Relaxed surfaces of Lu2Ca3Ge5 (Cmcm)

Miller indices refer to the conventional cell with roughly a = 4.4 Å, b = 53.6 Å, c = 3.9 Å. A slab's termination, or an adsorbate's site, needn't be the most stable one. Unless it was free, the lattice is the bulk crystal's, which may come from another functional.

A (010) slab (6 Ca, 10 Ge and 4 Lu atoms), relaxed in r2SCAN:
20
Lattice="3.9213 0 0 0 4.357 0 0 0 39.6309" pbc="T T F"
Ca 0.98 0 7.676
Ge 2.941 2.179 8.287
Ge 0.98 2.179 9.928
Ca 2.941 0 10.667
Ca 0.98 2.179 13.11
Ge 2.941 0 13.82
Ge 0.98 0 15.567
Lu 2.941 2.179 16.056
Lu 0.98 0 18.401
Ge 2.941 2.179 18.9
Ge 0.98 2.179 20.731
Lu 2.941 0 21.23
Lu 0.98 2.179 23.575
Ge 2.941 0 24.064
Ge 0.98 0 25.811
Ca 2.941 2.179 26.521
Ca 0.98 0 28.964
Ge 2.941 2.179 29.703
Ge 0.98 2.179 31.344
Ca 2.941 0 31.955

A (010) slab with O added as an adsorbate (12 Ca, 20 Ge, 8 Lu and 1 O atoms), relaxed in r2SCAN with the first 32 atoms held:
41
Lattice="3.9213 4.357 0 -3.9213 4.357 0 0 0 39.6309" pbc="T T F"
Ca -2.941 4.357 6.426
Ca 0.98 4.357 6.426
Ge -0.98 2.179 7.037
Ge -0.98 6.536 7.037
Ge 0.98 2.179 8.678
Ge 0.98 6.536 8.678
Ca -0.98 4.357 9.417
Ca 2.941 4.357 9.417
Ca 0.98 2.179 11.86
Ca 0.98 6.536 11.86
Ge -0.98 4.357 12.57
Ge 2.941 4.357 12.57
Ge -2.941 4.357 14.317
Ge 0.98 4.357 14.317
Lu -0.98 2.179 14.806
Lu -0.98 6.536 14.806
Lu -2.941 4.357 17.151
Lu 0.98 4.357 17.151
Ge -0.98 2.179 17.65
Ge -0.98 6.536 17.65
Ge 0.98 2.179 19.481
Ge 0.98 6.536 19.481
Lu -0.98 4.357 19.98
Lu 2.941 4.357 19.98
Lu 0.98 2.179 22.325
Lu 0.98 6.536 22.325
Ge -0.98 4.357 22.814
Ge 2.941 4.357 22.814
Ge -2.941 4.357 24.561
Ge 0.98 4.357 24.561
Ca -0.98 2.179 25.271
Ca -0.98 6.536 25.271
Ca -2.941 4.329 27.731
Ca 0.98 4.427 27.7
Ge -0.937 2.259 28.441
Ge -1.024 6.616 28.441
Ge 0.98 6.511 30.033
Ge 0.98 1.87 30.108
Ca -0.837 4.237 30.82
Ca 2.798 4.237 30.82
O 0.98 3.189 31.411
